Relaxed structures: P63mc BeO(11-20) on F-43m ZnTe(110)

4 cells of BeO(11-20) on 3 of ZnTe(110), with [0001] along [1-10]; the film is strained by −1.5% and −2.0% in the plane and +1.0% along its normal. The learned potential PET-MAD placed the film on the substrate, for up to three pairs of terminations. DFT then relaxed up to 6 Å on each side of the interface, with the rest of the substrate held and the rest of the film rigid, and the same atoms of each slab alone.

The strained slab of P63mc BeO(11-20) alone (96 Be and 96 O atoms), relaxed in r2SCAN+rVV10:
192
Lattice="4.303 0 0 0 18.256 0 0 0 28" pbc="T T F"
O 1.764 0.128 6.553
O 3.915 1.651 6.553
O 1.764 4.692 6.553
O 3.915 6.214 6.553
O 1.764 9.256 6.553
O 3.915 10.778 6.553
O 1.764 13.82 6.553
O 3.915 15.343 6.553
Be 3.259 0.282 6.731
Be 1.107 1.497 6.731
Be 3.259 4.846 6.731
Be 1.107 6.061 6.731
Be 3.259 9.41 6.731
Be 1.107 10.625 6.731
Be 3.259 13.974 6.731
Be 1.107 15.189 6.731
Be 3.369 2.424 7.845
Be 1.218 3.919 7.845
Be 3.369 6.988 7.845
Be 1.218 8.483 7.845
Be 3.369 11.552 7.845
Be 1.218 13.047 7.845
Be 3.369 16.116 7.845
Be 1.218 17.61 7.845
O 1.738 2.394 7.884
O 3.889 3.949 7.884
O 1.738 6.958 7.884
O 3.889 8.513 7.884
O 1.738 11.522 7.884
O 3.889 13.077 7.884
O 1.738 16.086 7.884
O 3.889 17.641 7.884
O 1.735 0.111 9.249
O 3.887 1.667 9.249
O 1.735 4.675 9.249
O 3.887 6.231 9.249
O 1.735 9.239 9.249
O 3.887 10.795 9.249
O 1.735 13.803 9.249
O 3.886 15.359 9.249
Be 3.365 0.13 9.264
Be 1.213 1.648 9.264
Be 3.365 4.694 9.264
Be 1.213 6.212 9.264
Be 3.365 9.258 9.264
Be 1.213 10.776 9.264
Be 3.365 13.822 9.264
Be 1.213 15.34 9.264
O 1.737 2.398 10.607
Be 3.366 2.409 10.602
Be 1.215 3.933 10.602
O 3.888 3.944 10.607
O 1.737 6.962 10.607
Be 3.366 6.973 10.602
Be 1.215 8.497 10.602
O 3.888 8.508 10.607
O 1.737 11.527 10.607
Be 3.366 11.537 10.602
Be 1.215 13.061 10.602
O 3.888 13.072 10.607
O 1.737 16.09 10.607
Be 3.366 16.101 10.602
Be 1.215 17.625 10.603
O 3.888 17.636 10.607
O 1.736 0.116 11.96
Be 3.366 0.127 11.96
Be 1.215 1.651 11.96
O 3.887 1.662 11.96
O 1.736 4.68 11.96
Be 3.366 4.691 11.96
Be 1.215 6.215 11.96
O 3.887 6.226 11.96
O 1.736 9.244 11.96
Be 3.366 9.255 11.96
Be 1.215 10.779 11.96
O 3.887 10.79 11.96
O 1.736 13.808 11.96
Be 3.366 13.819 11.96
Be 1.215 15.343 11.96
O 3.887 15.354 11.96
O 1.736 2.398 13.318
Be 3.366 2.409 13.318
Be 1.215 3.933 13.318
O 3.887 3.944 13.318
O 1.736 6.962 13.318
Be 3.366 6.973 13.318
Be 1.215 8.497 13.318
O 3.887 8.508 13.318
O 1.736 11.526 13.318
Be 3.366 11.537 13.318
Be 1.215 13.061 13.318
O 3.887 13.072 13.318
O 1.736 16.09 13.318
Be 3.366 16.101 13.318
Be 1.215 17.625 13.318
O 3.887 17.636 13.318
O 1.736 0.116 14.675
Be 3.366 0.127 14.675
Be 1.215 1.651 14.675
O 3.887 1.662 14.675
O 1.736 4.68 14.675
Be 3.366 4.691 14.675
Be 1.215 6.215 14.675
O 3.887 6.226 14.675
O 1.736 9.244 14.675
Be 3.366 9.255 14.675
Be 1.215 10.779 14.675
O 3.887 10.79 14.675
O 1.736 13.808 14.675
Be 3.366 13.819 14.675
Be 1.215 15.343 14.675
O 3.887 15.354 14.675
O 1.736 2.398 16.033
Be 3.366 2.409 16.033
Be 1.215 3.933 16.033
O 3.887 3.944 16.033
O 1.736 6.962 16.033
Be 3.366 6.973 16.033
Be 1.215 8.497 16.033
O 3.887 8.508 16.033
O 1.736 11.526 16.033
Be 3.366 11.537 16.033
Be 1.215 13.061 16.033
O 3.887 13.072 16.033
O 1.736 16.09 16.033
Be 3.366 16.101 16.033
Be 1.215 17.625 16.033
O 3.887 17.636 16.033
O 1.736 0.116 17.39
Be 3.366 0.127 17.39
Be 1.215 1.651 17.39
O 3.887 1.662 17.39
O 1.736 4.68 17.39
Be 3.366 4.691 17.39
Be 1.215 6.215 17.39
O 3.887 6.226 17.39
O 1.736 9.244 17.39
Be 3.366 9.255 17.39
Be 1.215 10.779 17.39
O 3.887 10.79 17.39
O 1.736 13.808 17.39
Be 3.366 13.819 17.39
Be 1.215 15.343 17.39
O 3.887 15.354 17.39
O 1.736 2.393 18.742
Be 3.361 2.416 18.724
Be 1.211 3.928 18.725
O 3.888 3.949 18.742
O 1.736 6.957 18.742
Be 3.361 6.979 18.724
Be 1.211 8.492 18.725
O 3.888 8.513 18.742
O 1.736 11.521 18.742
Be 3.361 11.543 18.724
Be 1.211 13.056 18.725
O 3.888 13.077 18.742
O 1.736 16.085 18.742
Be 3.361 16.108 18.724
Be 1.211 17.62 18.725
O 3.888 17.641 18.742
O 1.74 0.112 20.101
Be 3.368 0.144 20.135
Be 1.216 1.635 20.136
O 3.891 1.668 20.101
O 1.74 4.676 20.101
Be 3.368 4.708 20.135
Be 1.216 6.199 20.136
O 3.891 6.232 20.101
O 1.74 9.24 20.101
Be 3.368 9.272 20.135
Be 1.216 10.763 20.136
O 3.891 10.796 20.101
O 1.74 13.804 20.101
Be 3.368 13.836 20.135
Be 1.216 15.327 20.136
O 3.891 15.36 20.101
Be 3.259 2.569 21.247
Be 1.109 3.777 21.248
Be 3.259 7.133 21.247
Be 1.109 8.341 21.248
Be 3.259 11.697 21.247
Be 1.109 12.905 21.248
Be 3.259 16.261 21.247
Be 1.109 17.469 21.248
O 1.764 2.408 21.433
O 3.916 3.937 21.433
O 1.764 6.972 21.433
O 3.916 8.501 21.433
O 1.764 11.536 21.433
O 3.916 13.065 21.433
O 1.764 16.1 21.433
O 3.916 17.629 21.433
